Relaxed point defects in Ti6C5 (C2/m)

Each is one defect in a periodic cell, named by the atoms that it adds and removes. Nearby atoms may have rearranged, and its site needn't be the most stable one. Unless it was free, the lattice is the bulk crystal's, which may come from another functional.

Ru in place of one Ti atom (C40RuTi47), relaxed in r2SCAN:
88
Lattice="3.572 0 -10.0083 -10.6329 0 -0.0057 3.5305 9.1807 5.007" pbc="T T T"
C -1.747 0.002 -10.007
Ti -3.428 -0.001 -8.82
Ti 1.907 0.004 -8.824
Ru -6.253 1.648 -8.796
Ti -0.911 1.615 -8.778
C -2.643 1.537 -7.514
C 2.666 1.529 -7.497
C -5.286 3.076 -7.498
C 0.02 3.062 -7.512
Ti -1.848 0.001 -6.185
Ti -4.363 1.603 -6.237
Ti 0.983 1.617 -6.249
Ti -1.695 2.976 -6.237
Ti 3.623 2.97 -6.25
Ti -4.518 4.577 -6.208
Ti 0.812 4.597 -6.184
Ti -1.7 6.206 -6.233
Ti 3.614 6.212 -6.229
C -8.839 0.002 -5.013
C -3.529 0.003 -5.006
C -6.186 1.534 -5.017
C -0.864 1.53 -5.011
C -3.531 3.06 -5.009
C 1.794 3.064 -5.004
C -0.869 4.59 -5.004
C 4.444 4.592 -5.003
C -3.527 6.123 -5.007
C 1.788 6.121 -5.001
C -0.877 7.66 -5.001
C 4.446 7.656 -4.998
Ti -5.21 0.001 -3.826
Ti 0.112 0.004 -3.83
Ti -8.009 1.614 -3.779
Ti -2.701 1.611 -3.778
Ti -5.355 2.978 -3.777
Ti -0.041 2.978 -3.779
Ti -2.551 4.59 -3.828
Ti 2.764 4.591 -3.827
Ti -5.359 6.201 -3.777
Ti -0.038 6.202 -3.772
Ti -2.694 7.569 -3.771
Ti 2.618 7.571 -3.772
C -4.427 1.534 -2.502
C 0.898 1.536 -2.49
C -7.084 3.057 -2.506
C -1.767 3.053 -2.508
C -1.765 6.122 -2.501
C 3.558 6.122 -2.498
C 0.895 7.649 -2.498
C -4.417 7.66 -2.509
Ti -8.949 0.004 -1.171
Ti -3.639 0.004 -1.181
Ti -6.152 1.611 -1.224
Ti -0.821 1.615 -1.223
Ti -3.489 2.98 -1.235
Ti 1.83 2.977 -1.22
Ti -6.291 4.592 -1.185
Ti -0.966 4.58 -1.17
Ti -3.483 6.202 -1.228
Ti 1.833 6.203 -1.23
Ti -0.818 7.554 -1.216
Ti 4.489 7.565 -1.225
Ti -3.622 9.179 -1.186
C -7.966 1.525 -0.006
C -2.644 1.534 0.003
C -5.317 3.062 0.004
C -0.01 3.101 -0.038
C -7.977 4.58 0.001
C -2.659 4.592 0.002
C -5.316 6.12 -0.001
C 0.005 6.127 0.01
C -2.654 7.653 -0.001
C 2.665 7.654 0.005
Ti -7.153 2.965 1.227
Ti -1.802 2.979 1.225
Ti -4.328 4.59 1.183
Ti 0.977 4.576 1.184
Ti -7.139 6.207 1.227
Ti -1.827 6.206 1.235
Ti -4.482 7.572 1.228
Ti 0.834 7.563 1.233
C -3.548 6.125 2.504
C 1.771 6.134 2.506
C -6.204 7.656 2.501
C -0.889 7.652 2.507
Ti -2.616 7.57 3.779
Ti 2.707 7.577 3.784
C 3.526 9.177 5.004
